Relaxed point defects in SnO2 (P42/mnm)

Each is one defect in a periodic cell, named by the atoms that it adds and removes. Nearby atoms may have rearranged, and its site needn't be the most stable one. Unless it was free, the lattice is the bulk crystal's, which may come from another functional.

W in place of one Sn atom (O48Sn23W), loosely relaxed in r2SCAN:
72
Lattice="9.52 0 0 0 9.52 0 0 0 9.6024" pbc="T T T"
W 0.003 0 0
O 1.464 6.203 0.002
O 3.318 8.056 0.002
O 8.623 0.896 1.515
O 0.902 8.619 1.512
O 3.824 0.918 1.592
Sn 2.384 2.382 1.606
Sn 7.142 2.378 1.587
O 0.918 3.821 1.59
O 5.686 3.835 1.59
O 3.836 5.684 1.592
O 8.602 5.696 1.593
Sn 2.38 7.14 1.59
Sn 7.141 7.139 1.605
O 5.701 8.604 1.59
Sn 4.761 0 3.198
O 6.234 1.441 3.184
O 1.464 1.461 3.194
O 3.312 3.312 3.195
O 8.081 3.286 3.184
Sn 0.001 4.76 3.199
Sn 4.761 4.76 3.2
O 1.443 6.233 3.187
O 6.209 6.21 3.195
O 3.289 8.077 3.186
O 8.061 8.057 3.194
Sn 0.003 9.518 3.212
O 3.85 0.936 4.799
O 8.589 0.932 4.801
Sn 2.389 2.388 4.799
Sn 7.143 2.378 4.798
O 0.937 3.849 4.799
O 5.693 3.83 4.799
O 3.83 5.691 4.801
O 8.584 5.669 4.8
Sn 2.378 7.142 4.801
Sn 7.133 7.132 4.8
O 0.933 8.589 4.801
O 5.671 8.584 4.799
Sn 4.761 0 6.401
Sn 9.519 0.003 6.39
O 6.232 1.443 6.413
O 1.461 1.464 6.405
O 3.313 3.31 6.404
O 8.078 3.288 6.413
Sn 0.001 4.76 6.401
Sn 4.761 4.76 6.4
O 1.441 6.233 6.416
O 6.211 6.209 6.405
O 3.288 8.079 6.415
O 8.059 8.06 6.405
O 3.82 0.916 8.009
Sn 2.383 2.382 7.993
Sn 7.142 2.378 8.009
O 0.92 3.823 8.007
O 5.686 3.835 8.008
O 3.835 5.684 8.009
O 8.603 5.699 8.009
Sn 2.379 7.142 8.013
Sn 7.141 7.14 7.995
O 5.698 8.602 8.007
O 8.619 0.901 8.085
O 0.897 8.624 8.083
Sn 4.761 0 9.601
O 1.393 1.393 9.601
O 6.203 1.465 9.597
O 3.287 3.285 9.601
O 8.057 3.316 9.597
Sn 0.001 4.76 9.6
Sn 4.762 4.76 9.6
O 6.235 6.235 9.601
O 8.129 8.127 9.601

W in place of one Sn atom (O48Sn23W, charge +1, atomic moments summing to 1 μB), loosely relaxed in r2SCAN:
72
Lattice="9.52 0 0 0 9.52 0 0 0 9.6024" pbc="T T T"
O 8.624 0.896 1.536
O 0.897 8.623 1.536
O 3.819 0.915 1.593
Sn 2.384 2.383 1.607
Sn 7.136 2.385 1.591
O 0.916 3.818 1.593
O 5.681 3.84 1.595
O 3.84 5.68 1.594
O 8.606 5.701 1.593
Sn 2.386 7.135 1.591
Sn 7.138 7.137 1.607
O 5.703 8.605 1.593
Sn 0.002 0 3.21
Sn 4.761 0 3.2
O 6.234 1.442 3.19
O 1.453 1.452 3.193
O 3.306 3.305 3.199
O 8.079 3.286 3.189
Sn 0.001 4.76 3.2
Sn 4.761 4.76 3.203
O 1.443 6.233 3.19
O 6.216 6.216 3.199
O 3.288 8.077 3.19
O 8.069 8.068 3.193
O 3.842 0.931 4.799
O 8.595 0.926 4.8
Sn 2.384 2.382 4.799
Sn 7.139 2.382 4.8
O 0.932 3.841 4.8
O 5.688 3.833 4.8
O 3.834 5.687 4.8
O 8.59 5.679 4.8
Sn 2.383 7.138 4.8
Sn 7.139 7.137 4.799
O 0.927 8.594 4.8
O 5.68 8.589 4.8
Sn 0.001 0.001 6.389
Sn 4.761 0 6.4
O 6.234 1.443 6.41
O 1.453 1.452 6.406
O 3.306 3.304 6.4
O 8.078 3.287 6.41
Sn 0.001 4.76 6.4
Sn 4.761 4.76 6.397
O 1.443 6.234 6.41
O 6.216 6.216 6.4
O 3.287 8.078 6.41
O 8.069 8.068 6.406
O 3.819 0.915 8.006
Sn 2.385 2.383 7.992
Sn 7.136 2.385 8.009
O 0.916 3.818 8.006
O 5.681 3.84 8.005
O 3.84 5.68 8.005
O 8.606 5.702 8.006
Sn 2.386 7.135 8.009
Sn 7.138 7.137 7.992
O 5.703 8.605 8.006
O 8.624 0.896 8.063
O 0.897 8.624 8.064
W 0.001 0 9.601
Sn 4.761 0 9.601
O 1.386 1.386 9.601
O 6.211 1.459 9.601
O 3.284 3.283 9.6
O 8.063 3.309 9.601
Sn 0.001 4.76 9.6
Sn 4.761 4.76 9.601
O 1.459 6.211 9.601
O 6.238 6.237 9.601
O 3.31 8.061 9.601
O 8.135 8.134 9.601

W in place of one Sn atom (O96Sn47W, charge +2), relaxed in r2SCAN:
144
Lattice="-9.52 -9.52 0 9.52 -9.52 0 0 -9.52 9.6024" pbc="T T T"
O -1.455 -15.738 0
Sn 0.001 -14.271 0
O -3.308 -12.827 0
O 1.464 -12.834 0
O -6.217 -10.976 0
O -1.457 -10.978 0
O 3.314 -10.984 0
W -9.52 -9.519 0.001
Sn -4.751 -9.519 0
Sn 0 -9.52 0.001
Sn 4.751 -9.521 0
O -8.143 -8.142 0.001
O -3.314 -8.056 0
O 1.457 -8.063 0
O 6.217 -8.064 0
O -6.238 -6.238 0
O -1.464 -6.206 0
O 3.308 -6.212 0
Sn -4.76 -4.76 0
Sn -0.001 -4.769 0
Sn 4.76 -4.76 -0.001
O -3.282 -3.282 0
O 1.456 -3.303 0
O -1.378 -1.378 -0.001
O -0.891 -18.151 1.454
O -8.63 -10.411 1.454
Sn -2.411 -16.629 1.591
Sn 2.393 -16.647 1.612
O -3.843 -15.196 1.602
O 0.917 -15.236 1.588
O -5.677 -13.363 1.603
O -0.926 -13.366 1.603
O 3.84 -13.36 1.598
Sn -7.109 -11.931 1.592
Sn -2.382 -11.902 1.598
Sn 2.38 -11.9 1.6
Sn 7.128 -11.912 1.612
O -3.845 -10.446 1.603
O 0.926 -10.446 1.599
O 5.716 -10.437 1.588
O -5.716 -8.604 1.588
O -0.926 -8.594 1.599
O 3.845 -8.594 1.603
Sn -2.38 -7.14 1.6
Sn 2.382 -7.138 1.598
O -3.84 -5.68 1.598
O 0.926 -5.675 1.603
O -0.917 -3.804 1.588
O -1.432 -20.472 3.17
Sn 0.001 -19.041 3.231
O -3.269 -17.609 3.181
O 1.432 -17.608 3.17
O -1.431 -15.772 3.18
O -6.215 -15.735 3.199
O 3.297 -15.744 3.21
Sn -4.76 -14.28 3.207
Sn 0.005 -14.284 3.199
Sn 4.76 -14.28 3.202
O -8.089 -12.789 3.181
O -3.305 -12.825 3.199
O 1.46 -12.83 3.202
O 6.224 -12.816 3.21
O -6.252 -10.951 3.181
O -1.453 -10.974 3.2
O 3.311 -10.98 3.202
Sn -4.764 -9.515 3.199
Sn 0 -9.52 3.19
Sn 4.764 -9.526 3.199
O -3.311 -8.06 3.202
O 1.454 -8.067 3.2
O -1.46 -6.209 3.201
Sn -0.005 -4.756 3.199
O -0.922 -22.87 4.802
Sn -2.376 -21.416 4.811
O -3.83 -19.963 4.802
O 0.926 -19.966 4.798
O -0.926 -18.115 4.797
O 3.83 -18.118 4.802
Sn -2.381 -16.659 4.8
Sn 2.376 -16.664 4.811
Sn 7.139 -16.658 4.801
O -3.833 -15.206 4.8
O 0.923 -15.21 4.802
O 5.686 -15.206 4.802
O -5.686 -13.354 4.8
O -0.923 -13.351 4.8
O 3.834 -13.354 4.802
Sn -7.138 -11.902 4.801
Sn -2.376 -11.896 4.792
Sn 2.381 -11.901 4.802
O -3.83 -10.442 4.8
O 0.926 -10.445 4.806
O -0.926 -8.594 4.805
O 3.831 -8.597 4.8
Sn 2.376 -7.144 4.791
O 0.923 -5.689 4.8
Sn 0.005 -23.804 6.403
O 1.46 -22.351 6.401
O -1.453 -20.493 6.402
O 3.311 -20.5 6.401
Sn -4.764 -19.035 6.403
Sn 0 -19.04 6.413
Sn 4.764 -19.045 6.403
O -3.31 -17.58 6.4
O 1.453 -17.586 6.402
O 6.251 -17.609 6.421
O 8.089 -15.771 6.421
O -6.223 -15.743 6.392
O -1.459 -15.73 6.4
O 3.305 -15.735 6.403
Sn -4.76 -14.28 6.4
Sn -0.005 -14.276 6.403
Sn 4.76 -14.28 6.395
O -3.297 -12.816 6.392
O 1.431 -12.789 6.422
O 6.215 -12.825 6.403
O -1.432 -10.953 6.431
O 3.27 -10.951 6.421
Sn -0.001 -9.519 6.374
O 1.433 -8.087 6.432
O 0.917 -24.756 8.014
O -0.926 -22.885 7.999
O 3.84 -22.881 8.005
Sn -2.382 -21.422 8.005
Sn 2.381 -21.42 8.002
O -3.845 -19.966 7.999
O 0.927 -19.966 8.004
O 5.716 -19.956 8.014
O -5.716 -18.123 8.014
O -0.926 -18.114 8.004
O 3.845 -18.115 7.999
Sn -2.38 -16.66 8.002
Sn 2.382 -16.658 8.005
Sn -7.127 -16.647 7.99
Sn 7.11 -16.63 8.011
O -3.84 -15.2 8.005
O 0.926 -15.195 7.999
O 5.677 -15.197 8
O 3.843 -13.363 8
O -0.917 -13.324 8.014
Sn -2.392 -11.912 7.99
Sn 2.409 -11.929 8.011
O 8.63 -18.15 8.145
O 0.891 -10.409 8.147

W in place of one Sn atom (O48Sn23W, charge +2), loosely relaxed in HSE06:
72
Lattice="9.52 0 0 0 9.52 0 0 0 9.6024" pbc="T T T"
W 0.001 0.001 0.001
O 8.632 0.888 1.444
O 0.889 8.632 1.447
O 3.816 0.913 1.592
Sn 2.392 2.391 1.612
Sn 7.106 2.415 1.589
O 0.914 3.816 1.592
O 5.669 3.853 1.599
O 3.853 5.667 1.599
O 8.608 5.704 1.592
Sn 2.415 7.105 1.589
Sn 7.13 7.13 1.612
O 5.706 8.608 1.592
Sn 0.001 -0.001 3.223
Sn 4.761 0 3.197
O 1.431 1.431 3.173
O 6.249 1.439 3.181
O 3.296 3.294 3.207
O 8.083 3.271 3.181
Sn 0.001 4.76 3.197
Sn 4.761 4.761 3.21
O 1.439 6.248 3.181
O 6.227 6.226 3.207
O 3.273 8.081 3.181
O 8.091 8.09 3.173
O 3.832 0.92 4.799
O 8.596 0.925 4.801
Sn 2.373 2.373 4.8
Sn 7.138 2.382 4.8
O 0.921 3.831 4.8
O 5.688 3.834 4.799
O 3.835 5.687 4.8
O 8.6 5.688 4.8
Sn 2.384 7.137 4.8
Sn 7.148 7.148 4.8
O 0.926 8.596 4.801
O 5.69 8.6 4.799
Sn 0.001 0 6.38
Sn 4.761 0 6.402
O 1.433 1.431 6.426
O 6.247 1.44 6.418
O 3.296 3.295 6.392
O 8.082 3.272 6.418
Sn 0.001 4.76 6.402
Sn 4.761 4.76 6.389
O 1.439 6.248 6.418
O 6.226 6.226 6.392
O 3.273 8.081 6.418
O 8.091 8.088 6.425
O 3.816 0.912 8.008
Sn 2.392 2.391 7.987
Sn 7.107 2.413 8.01
O 0.914 3.815 8.007
O 5.669 3.852 8.001
O 3.852 5.668 8
O 8.608 5.703 8.008
Sn 2.414 7.107 8.01
Sn 7.131 7.13 7.987
O 5.706 8.608 8.008
O 8.634 0.886 8.15
O 0.889 8.632 8.154
Sn 4.761 0 9.601
O 1.376 1.376 9.601
O 6.209 1.47 9.601
O 3.28 3.278 9.601
O 8.052 3.31 9.601
Sn 0.001 4.76 9.601
Sn 4.761 4.761 9.6
O 1.471 6.208 9.601
O 6.242 6.242 9.601
O 3.313 8.049 9.601
O 8.145 8.143 9.6

W in place of one Sn atom (O48Sn23W, charge +1, atomic moments summing to 1 μB), loosely relaxed in HSE06:
72
Lattice="9.52 0 0 0 9.52 0 0 0 9.6024" pbc="T T T"
W 0.001 0 0.002
O 8.629 0.892 1.533
O 0.893 8.627 1.534
O 3.82 0.914 1.591
Sn 2.383 2.382 1.611
Sn 7.137 2.384 1.593
O 0.915 3.819 1.591
O 5.681 3.84 1.591
O 3.841 5.679 1.591
O 8.606 5.701 1.591
Sn 2.385 7.136 1.592
Sn 7.138 7.137 1.611
O 5.702 8.606 1.591
Sn 0.001 -0.001 3.207
Sn 4.761 0 3.195
O 6.234 1.445 3.189
O 1.453 1.453 3.194
O 3.303 3.302 3.2
O 8.076 3.286 3.189
Sn 0.001 4.76 3.195
Sn 4.761 4.76 3.197
O 1.446 6.234 3.189
O 6.218 6.217 3.199
O 3.287 8.074 3.189
O 8.068 8.067 3.194
O 3.843 0.926 4.799
O 8.597 0.923 4.798
Sn 2.383 2.382 4.799
Sn 7.139 2.382 4.798
O 0.927 3.842 4.799
O 5.684 3.837 4.799
O 3.838 5.683 4.798
O 8.594 5.677 4.799
Sn 2.383 7.138 4.798
Sn 7.139 7.137 4.799
O 0.924 8.597 4.797
O 5.678 8.594 4.799
Sn 0.001 0 6.387
Sn 4.761 0 6.402
O 6.234 1.446 6.408
O 1.454 1.452 6.404
O 3.304 3.302 6.398
O 8.075 3.286 6.408
Sn 0.001 4.76 6.402
Sn 4.761 4.76 6.4
O 1.447 6.233 6.408
O 6.218 6.217 6.398
O 3.288 8.074 6.408
O 8.068 8.067 6.404
O 3.82 0.913 8.007
Sn 2.384 2.383 7.986
Sn 7.137 2.383 8.005
O 0.914 3.818 8.007
O 5.681 3.84 8.007
O 3.841 5.679 8.006
O 8.608 5.701 8.007
Sn 2.384 7.137 8.005
Sn 7.138 7.137 7.986
O 5.703 8.607 8.007
O 8.63 0.89 8.063
O 0.891 8.629 8.064
Sn 4.761 0 9.601
O 1.38 1.379 9.599
O 6.217 1.459 9.6
O 3.277 3.276 9.6
O 8.062 3.304 9.6
Sn 0.001 4.76 9.601
Sn 4.761 4.76 9.6
O 1.461 6.216 9.6
O 6.244 6.244 9.6
O 3.305 8.06 9.6
O 8.142 8.14 9.599

W in place of one Sn atom (O48Sn23W), loosely relaxed in HSE06:
72
Lattice="9.52 0 0 0 9.52 0 0 0 9.6024" pbc="T T T"
W 0.001 -0.001 0
O 1.461 6.21 -0.001
O 3.311 8.06 -0.001
O 3.826 0.914 1.595
O 8.627 0.894 1.577
Sn 2.379 2.378 1.607
Sn 7.156 2.364 1.592
O 0.915 3.826 1.595
O 5.686 3.835 1.59
O 3.836 5.685 1.59
O 8.607 5.694 1.596
Sn 7.144 7.143 1.606
Sn 2.365 7.155 1.592
O 0.898 8.624 1.578
O 5.695 8.606 1.596
Sn 4.761 0.001 3.203
O 1.475 1.474 3.206
O 6.224 1.451 3.194
O 3.311 3.311 3.193
O 8.071 3.296 3.194
Sn 0.001 4.761 3.203
Sn 4.761 4.759 3.195
O 1.453 6.223 3.194
O 6.21 6.21 3.192
O 8.047 8.045 3.206
O 3.298 8.068 3.194
Sn 0.002 9.518 3.212
O 3.851 0.934 4.799
O 8.591 0.929 4.799
Sn 2.398 2.397 4.8
Sn 7.137 2.384 4.799
O 5.685 3.837 4.8
O 0.935 3.85 4.8
O 3.838 5.683 4.799
O 8.587 5.67 4.799
Sn 2.384 7.136 4.8
Sn 7.124 7.123 4.8
O 0.931 8.591 4.799
O 5.671 8.586 4.8
Sn 0 0 6.386
Sn 4.761 0.001 6.397
O 1.475 1.475 6.393
O 6.225 1.452 6.405
O 3.312 3.31 6.406
O 8.069 3.296 6.405
Sn 0.001 4.76 6.397
Sn 4.761 4.76 6.405
O 1.452 6.224 6.405
O 6.211 6.21 6.407
O 8.046 8.046 6.393
O 3.297 8.069 6.405
O 3.826 0.914 8.004
O 8.625 0.896 8.022
Sn 2.379 2.377 7.992
Sn 7.156 2.364 8.008
O 0.915 3.826 8.004
O 5.687 3.835 8.009
O 3.835 5.686 8.009
O 8.607 5.695 8.003
Sn 7.144 7.143 7.994
Sn 2.365 7.156 8.008
O 0.895 8.627 8.022
O 5.695 8.606 8.004
Sn 4.761 0 9.601
O 1.396 1.396 9.601
O 6.211 1.46 9.6
O 3.28 3.279 9.601
O 8.061 3.31 9.6
Sn 0.001 4.761 9.6
Sn 4.761 4.76 9.6
O 6.241 6.241 9.601
O 8.126 8.125 9.601

Mo in place of one Sn atom (MoO48Sn23), loosely relaxed in r2SCAN:
72
Lattice="9.52 0 0 0 9.52 0 0 0 9.6024" pbc="T T T"
Mo 0.005 0.005 -0.001
Sn 0.011 4.768 0
O 1.47 6.215 0
O 3.322 8.069 0
O 3.83 0.922 1.594
O 8.625 0.905 1.571
Sn 2.382 2.381 1.604
Sn 7.165 2.376 1.594
O 0.923 3.827 1.594
O 5.695 3.836 1.591
O 3.838 5.694 1.59
O 8.612 5.706 1.594
Sn 7.15 7.149 1.607
Sn 2.377 7.163 1.596
O 0.908 8.621 1.571
O 5.707 8.612 1.594
Sn 0.009 0.005 3.209
Sn 4.77 0.008 3.201
O 1.473 1.471 3.205
O 6.229 1.458 3.195
O 3.316 3.316 3.192
O 8.08 3.308 3.195
Sn 0.01 4.768 3.199
Sn 4.768 4.767 3.193
O 1.459 6.227 3.196
O 6.216 6.216 3.194
O 3.31 8.079 3.196
O 8.062 8.061 3.204
O 3.854 0.941 4.799
O 8.595 0.936 4.799
Sn 2.401 2.4 4.8
Sn 7.149 2.392 4.8
O 5.691 3.841 4.799
O 0.942 3.852 4.799
O 3.842 5.69 4.8
O 8.594 5.681 4.799
Sn 2.393 7.148 4.799
Sn 7.134 7.133 4.799
O 0.936 8.594 4.8
O 5.682 8.593 4.801
Sn 0.006 0.009 6.39
Sn 4.769 0.009 6.399
O 1.472 1.472 6.395
O 6.228 1.458 6.403
O 3.317 3.316 6.407
O 8.08 3.309 6.404
Sn 0.01 4.768 6.398
Sn 4.768 4.767 6.406
O 1.459 6.228 6.404
O 6.218 6.216 6.406
O 3.309 8.08 6.404
O 8.061 8.061 6.395
O 3.828 0.922 8.005
O 8.623 0.907 8.028
Sn 2.382 2.381 7.995
Sn 7.164 2.376 8.004
O 0.923 3.829 8.005
O 5.694 3.837 8.009
O 3.838 5.694 8.009
O 8.614 5.706 8.005
Sn 7.15 7.149 7.994
Sn 2.377 7.164 8.006
O 0.905 8.624 8.029
O 5.706 8.611 8.005
Sn 4.77 0.009 9.6
O 1.405 1.405 9.601
O 6.216 1.469 9.6
O 3.291 3.29 9.6
O 8.069 3.322 9.599
Sn 4.767 4.766 9.601
O 6.243 6.241 9.601
O 8.127 8.126 9.601

Mo in place of one Sn atom (MoO48Sn23, charge +1, atomic moments summing to 0.9 μB), loosely relaxed in r2SCAN:
72
Lattice="9.52 0 0 0 9.52 0 0 0 9.6024" pbc="T T T"
Mo 0.003 0.001 0.002
O 1.388 1.384 0.001
O 6.212 1.459 0.001
O 3.287 3.281 0.001
O 8.065 3.308 0
Sn 0.004 4.758 0.001
Sn 4.763 4.76 0.001
O 1.461 6.209 0.001
O 6.24 6.237 0.001
O 3.314 8.059 0.001
O 8.139 8.133 0.001
Sn 4.764 9.518 0.001
O 8.625 0.895 1.535
O 0.901 8.621 1.536
O 3.82 0.911 1.595
Sn 2.388 2.381 1.61
Sn 7.137 2.385 1.593
O 0.918 3.814 1.595
O 5.683 3.839 1.597
O 3.842 5.678 1.597
O 8.61 5.7 1.595
Sn 2.389 7.133 1.593
Sn 7.143 7.136 1.609
O 5.708 8.605 1.595
O 1.452 1.449 3.193
O 6.235 1.442 3.191
O 3.308 3.301 3.203
O 8.081 3.285 3.191
Sn 0.004 4.758 3.202
Sn 4.764 4.759 3.204
O 1.446 6.231 3.191
O 6.22 6.216 3.202
O 3.292 8.075 3.191
O 8.074 8.069 3.194
Sn 0.004 9.518 3.21
Sn 4.764 9.518 3.202
O 3.843 0.926 4.802
O 8.598 0.923 4.802
Sn 2.385 2.378 4.802
Sn 7.143 2.379 4.802
O 0.934 3.837 4.802
O 5.692 3.832 4.802
O 3.837 5.684 4.802
O 8.594 5.677 4.802
Sn 2.386 7.136 4.801
Sn 7.144 7.137 4.802
O 0.931 8.593 4.801
O 5.685 8.588 4.802
O 1.453 1.449 6.411
O 6.235 1.442 6.412
O 3.308 3.301 6.401
O 8.081 3.285 6.412
Sn 0.005 4.758 6.402
Sn 4.764 4.759 6.399
O 1.446 6.232 6.412
O 6.22 6.216 6.403
O 3.291 8.075 6.413
O 8.075 8.069 6.411
Sn 0.005 9.518 6.394
Sn 4.764 9.517 6.402
O 3.821 0.911 8.009
Sn 2.388 2.38 7.994
Sn 7.137 2.385 8.011
O 0.918 3.814 8.009
O 5.683 3.839 8.007
O 3.841 5.679 8.006
O 8.609 5.699 8.009
Sn 2.388 7.134 8.012
Sn 7.143 7.136 7.995
O 5.708 8.605 8.009
O 8.625 0.895 8.069
O 0.9 8.622 8.069

Mo in place of one Sn atom (MoO96Sn47, charge +2), relaxed in r2SCAN:
144
Lattice="-9.52 -9.52 0 9.52 -9.52 0 0 -9.52 9.6024" pbc="T T T"
Mo 0.001 -19.039 0.002
O -1.456 -15.737 0
Sn 0.002 -14.271 0
O -3.308 -12.827 0
O 1.464 -12.833 0
O -6.216 -10.977 0
O -1.457 -10.977 0
O 3.314 -10.983 0
Sn -4.751 -9.519 0
Sn 0 -9.52 0.001
Sn 4.751 -9.521 0
O -8.14 -8.139 0
O -3.314 -8.056 0
O 1.457 -8.062 0
O 6.216 -8.063 0
O -6.236 -6.237 0
O -1.463 -6.207 0
O 3.308 -6.212 0
Sn -4.76 -4.76 0
Sn -0.001 -4.769 0
Sn 4.76 -4.76 -0.001
O -3.283 -3.283 0
O 1.457 -3.303 0
O -1.381 -1.38 -0.001
O -0.889 -18.153 1.45
O -8.631 -10.409 1.451
Sn -2.41 -16.629 1.591
Sn 2.392 -16.648 1.61
O -3.843 -15.196 1.602
O 0.917 -15.235 1.588
O -5.677 -13.363 1.603
O -0.926 -13.365 1.603
O 3.84 -13.36 1.598
Sn -7.109 -11.93 1.591
Sn -2.382 -11.902 1.598
Sn 2.38 -11.9 1.6
Sn 7.129 -11.911 1.609
O -3.845 -10.445 1.603
O 0.926 -10.446 1.6
O 5.716 -10.436 1.588
O -5.716 -8.604 1.588
O -0.926 -8.594 1.6
O 3.845 -8.594 1.603
Sn -2.38 -7.14 1.6
Sn 2.382 -7.138 1.598
O -3.84 -5.68 1.598
O 0.926 -5.675 1.603
O -0.916 -3.805 1.588
O -1.431 -20.471 3.169
Sn 0.001 -19.041 3.228
O -3.269 -17.609 3.18
O 1.431 -17.608 3.169
O -1.43 -15.772 3.18
O -6.215 -15.735 3.199
O 3.296 -15.744 3.209
Sn -4.76 -14.28 3.207
Sn 0.005 -14.283 3.199
Sn 4.76 -14.279 3.202
O -8.089 -12.788 3.181
O -3.305 -12.825 3.2
O 1.459 -12.83 3.202
O 6.225 -12.815 3.209
O -6.251 -10.95 3.181
O -1.453 -10.974 3.201
O 3.31 -10.979 3.202
Sn -4.763 -9.514 3.199
Sn 0 -9.52 3.191
Sn 4.763 -9.525 3.199
O -3.311 -8.06 3.202
O 1.454 -8.066 3.201
O -1.459 -6.21 3.202
Sn -0.005 -4.756 3.199
O -0.922 -22.87 4.802
Sn -2.376 -21.416 4.811
O -3.83 -19.963 4.802
O 0.926 -19.966 4.797
O -0.925 -18.115 4.796
O 3.829 -18.118 4.802
Sn -2.381 -16.659 4.8
Sn 2.377 -16.663 4.811
Sn 7.139 -16.659 4.802
O -3.833 -15.206 4.8
O 0.923 -15.21 4.802
O 5.686 -15.206 4.802
O -5.686 -13.354 4.8
O -0.923 -13.351 4.8
O 3.834 -13.353 4.802
Sn -7.138 -11.901 4.8
Sn -2.376 -11.896 4.792
Sn 2.381 -11.901 4.802
O -3.83 -10.442 4.8
O 0.926 -10.445 4.808
O -0.925 -8.594 4.806
O 3.831 -8.597 4.8
Sn 2.377 -7.143 4.792
O 0.923 -5.689 4.8
Sn 0.005 -23.803 6.403
O 1.46 -22.35 6.4
O -1.453 -20.493 6.402
O 3.31 -20.5 6.4
Sn -4.763 -19.035 6.403
Sn 0 -19.04 6.412
Sn 4.763 -19.045 6.403
O -3.31 -17.58 6.4
O 1.454 -17.586 6.401
O 6.251 -17.609 6.421
O 8.089 -15.771 6.421
O -6.224 -15.744 6.393
O -1.459 -15.73 6.4
O 3.305 -15.735 6.403
Sn -4.76 -14.28 6.4
Sn -0.005 -14.277 6.403
Sn 4.76 -14.28 6.395
O -3.296 -12.816 6.394
O 1.431 -12.789 6.422
O 6.215 -12.825 6.403
O -1.432 -10.953 6.432
O 3.27 -10.951 6.422
Sn -0.001 -9.519 6.376
O 1.433 -8.087 6.433
O 0.917 -24.755 8.014
O -0.926 -22.885 7.999
O 3.839 -22.88 8.005
Sn -2.382 -21.422 8.005
Sn 2.38 -21.42 8.002
O -3.845 -19.966 7.999
O 0.926 -19.966 8.003
O 5.715 -19.955 8.014
O -5.715 -18.124 8.014
O -0.926 -18.114 8.003
O 3.845 -18.114 7.999
Sn -2.38 -16.66 8.002
Sn 2.382 -16.658 8.005
Sn -7.128 -16.648 7.992
Sn 7.111 -16.631 8.011
O -3.84 -15.2 8.005
O 0.926 -15.195 7.999
O 5.678 -15.197 7.999
O 3.843 -13.362 7.999
O -0.916 -13.325 8.014
Sn -2.391 -11.911 7.992
Sn 2.409 -11.929 8.012
O 8.632 -18.151 8.148
O 0.889 -10.407 8.15

Mo in place of one Sn atom (MoO48Sn23, charge +2), loosely relaxed in HSE06:
72
Lattice="9.52 0 0 0 9.52 0 0 0 9.6024" pbc="T T T"
Mo 0.002 0.002 0.001
O 8.637 0.882 1.431
O 0.884 8.637 1.435
O 3.815 0.912 1.592
Sn 2.39 2.389 1.61
Sn 7.107 2.414 1.588
O 0.914 3.816 1.592
O 5.669 3.852 1.599
O 3.852 5.667 1.599
O 8.608 5.704 1.592
Sn 2.414 7.106 1.588
Sn 7.133 7.132 1.61
O 5.706 8.609 1.592
Sn 0.002 -0.001 3.22
Sn 4.761 0 3.196
O 1.429 1.43 3.172
O 6.251 1.437 3.18
O 3.295 3.293 3.207
O 8.085 3.269 3.18
Sn 0.001 4.76 3.196
Sn 4.761 4.761 3.21
O 1.438 6.25 3.18
O 6.228 6.227 3.206
O 3.271 8.082 3.18
O 8.092 8.091 3.172
O 3.832 0.92 4.799
O 8.597 0.924 4.801
Sn 2.374 2.373 4.799
Sn 7.139 2.381 4.8
O 0.921 3.832 4.799
O 5.688 3.834 4.799
O 3.834 5.687 4.8
O 8.6 5.688 4.799
Sn 2.382 7.138 4.8
Sn 7.148 7.147 4.8
O 0.925 8.597 4.801
O 5.689 8.6 4.799
Sn 0.001 0.001 6.384
Sn 4.761 0 6.403
O 1.432 1.43 6.426
O 6.249 1.439 6.419
O 3.295 3.294 6.392
O 8.083 3.27 6.419
Sn 0.001 4.76 6.403
Sn 4.761 4.76 6.39
O 1.438 6.25 6.419
O 6.227 6.227 6.393
O 3.271 8.083 6.419
O 8.092 8.089 6.426
O 3.816 0.911 8.008
Sn 2.39 2.389 7.989
Sn 7.109 2.412 8.012
O 0.913 3.815 8.008
O 5.669 3.852 8.001
O 3.852 5.668 8
O 8.609 5.703 8.008
Sn 2.413 7.108 8.012
Sn 7.133 7.132 7.989
O 5.706 8.609 8.008
O 8.639 0.881 8.16
O 0.884 8.637 8.166
Sn 4.761 0 9.601
O 1.374 1.375 9.601
O 6.208 1.47 9.601
O 3.28 3.278 9.601
O 8.052 3.311 9.601
Sn 0.001 4.76 9.601
Sn 4.761 4.761 9.6
O 1.471 6.208 9.601
O 6.242 6.242 9.601
O 3.314 8.049 9.601
O 8.146 8.145 9.601
